Relaxed surfaces of CdMg3O4 (Pm-3m)

Miller indices refer to the conventional cell with roughly a = 4.4 Å. A slab's termination, or an adsorbate's site, needn't be the most stable one. Unless it was free, the lattice is the bulk crystal's, which may come from another functional.

A (100) slab (3 Cd, 9 Mg and 12 O atoms), relaxed in r2SCAN with the first 8 atoms held:
24
Lattice="4.3902 0 0 0 4.3902 0 0 0 25.3556" pbc="T T F"
Cd 0 0 11.58
O 2.195 0 11.58
O 0 2.195 11.58
Mg 2.195 2.195 11.58
O 0 0 13.775
Mg 2.195 0 13.775
Mg 0 2.195 13.775
O 2.195 2.195 13.775
Cd 0 0 7.014
O 2.195 0 7.289
O 0 2.195 7.289
Mg 2.195 2.195 7.412
O 0 0 9.342
Mg 2.195 0 9.416
Mg 0 2.195 9.416
O 2.195 2.195 9.454
O 2.195 0 15.925
O 0 2.195 15.925
Mg 2.195 2.195 15.913
Cd 0 0 16.017
O 2.195 2.195 17.997
Mg 2.195 0 18.058
Mg 0 2.195 18.058
O 0 0 18.313

A (110) slab (4 Cd, 12 Mg and 16 O atoms), relaxed in r2SCAN:
32
Lattice="4.3902 0 0 0 6.2087 0 0 0 26.7974" pbc="T T F"
O 0 4.961 7.311
Mg 2.195 4.852 7.535
Cd 0 3.081 8.509
O 2.195 3.215 8.748
Mg 0 6.061 8.979
O 2.195 6.133 9.005
O 0 1.548 10.132
Mg 2.195 1.598 10.143
O 0 4.531 10.355
Mg 2.195 4.6 10.417
O 2.195 3.028 11.813
Mg 0 3.071 11.834
Cd 0 6.203 11.83
O 2.195 6.129 11.943
Mg 2.195 1.526 13.342
O 0 1.548 13.359
O 0 4.652 13.438
Mg 2.195 4.63 13.455
O 2.195 3.024 14.854
Cd 0 3.099 14.967
O 2.195 6.133 14.985
Mg 0 6.176 14.963
O 0 1.427 16.442
Mg 2.195 1.496 16.38
O 0 4.653 16.665
Mg 2.195 4.703 16.654
Mg 0 2.957 17.818
O 2.195 3.029 17.793
O 2.195 0.111 18.05
Cd 0 6.185 18.289
Mg 2.195 1.748 19.262
O 0 1.856 19.486

A (310) slab (8 Cd, 24 Mg and 32 O atoms), relaxed in r2SCAN with the first 20 atoms held:
64
Lattice="4.3902 0 0 0 13.8831 0 0 0 25.4865" pbc="T T F"
O 0 2.082 11.355
Mg 2.195 2.082 11.355
O 0 9.024 11.355
Mg 2.195 9.024 11.355
Mg 0 0 12.049
O 2.195 0 12.049
Cd 0 6.942 12.049
O 2.195 6.942 12.049
O 0 4.859 12.743
Mg 2.195 4.859 12.743
O 0 11.801 12.743
Mg 2.195 11.801 12.743
Cd 0 2.777 13.437
O 2.195 2.777 13.437
Mg 0 9.718 13.437
O 2.195 9.718 13.437
O 0 0.694 14.132
Mg 2.195 0.694 14.132
O 0 7.636 14.132
Mg 2.195 7.636 14.132
O 0 0.159 7.079
Mg 2.195 0.22 7.323
Cd 0 5.494 7.73
O 2.195 5.409 7.949
Mg 0 12.33 8.068
O 2.195 12.336 8.166
O 0 10.317 8.466
Mg 2.195 10.386 8.708
O 0 3.58 8.783
Mg 2.195 3.573 8.804
Cd 0 1.396 9.006
O 2.195 1.426 9.069
Mg 0 8.462 9.378
O 2.195 8.471 9.394
Mg 2.195 6.428 9.795
O 0 6.451 9.765
O 0 13.232 10.039
Mg 2.195 13.156 10.073
Cd 0 11.102 10.643
Mg 0 4.122 10.737
O 2.195 4.139 10.758
O 2.195 11.11 10.758
O 2.195 5.516 14.739
O 2.195 12.553 14.738
Mg 0 5.52 14.778
Cd 0 12.491 14.818
Mg 2.195 3.486 15.444
O 0 3.486 15.552
O 0 10.347 15.608
Mg 2.195 10.288 15.611
O 2.195 8.19 16.131
O 2.195 1.362 16.237
Mg 0 1.388 16.301
Cd 0 8.283 16.374
Mg 2.195 6.152 16.677
Mg 2.195 13.18 16.725
O 0 6.174 16.79
O 0 13.288 16.947
O 2.195 11.294 17.392
Mg 0 11.384 17.384
O 2.195 4.213 17.456
Cd 0 4.247 17.79
Mg 2.195 2.288 18.043
O 0 2.125 18.241

A (210) slab (6 Cd, 18 Mg and 24 O atoms), relaxed in r2SCAN with the first 16 atoms held:
48
Lattice="4.3902 0 0 0 9.8168 0 0 0 25.1785" pbc="T T F"
O 0 0 11.117
Mg 2.195 0 11.117
Mg 0 4.908 11.117
O 2.195 4.908 11.117
O 0 2.945 12.098
Mg 2.195 2.945 12.098
Cd 0 7.853 12.098
O 2.195 7.853 12.098
Mg 0 0.982 13.08
O 2.195 0.982 13.08
O 0 5.89 13.08
Mg 2.195 5.89 13.08
Cd 0 3.927 14.062
O 2.195 3.927 14.062
O 0 8.835 14.062
Mg 2.195 8.835 14.062
O 0 7.923 7.249
Mg 0 2.72 7.438
O 2.195 2.801 7.419
Mg 2.195 7.784 7.46
Cd 0 5.901 7.99
O 0 0.907 8.153
O 2.195 5.978 8.297
Mg 2.195 1.046 8.357
O 0 3.975 9.06
Mg 2.195 4.025 9.056
Mg 0 8.871 9.084
O 2.195 8.907 9.144
Cd 0 1.974 10.143
O 0 6.828 10.114
O 2.195 1.94 10.24
Mg 2.195 6.838 10.2
Mg 2.195 1.973 14.926
O 0 1.873 14.957
O 2.195 6.842 14.952
Mg 0 6.861 14.982
O 0 4.84 16.15
Mg 2.195 4.846 16.12
O 2.195 9.725 16.21
Cd 0 9.793 16.251
O 2.195 2.911 16.727
Mg 0 2.9 16.767
O 0 7.687 16.835
Mg 2.195 7.703 16.806
Mg 2.195 1.301 17.804
O 2.195 6 17.899
O 0 1.392 18.038
Cd 0 5.941 18.134
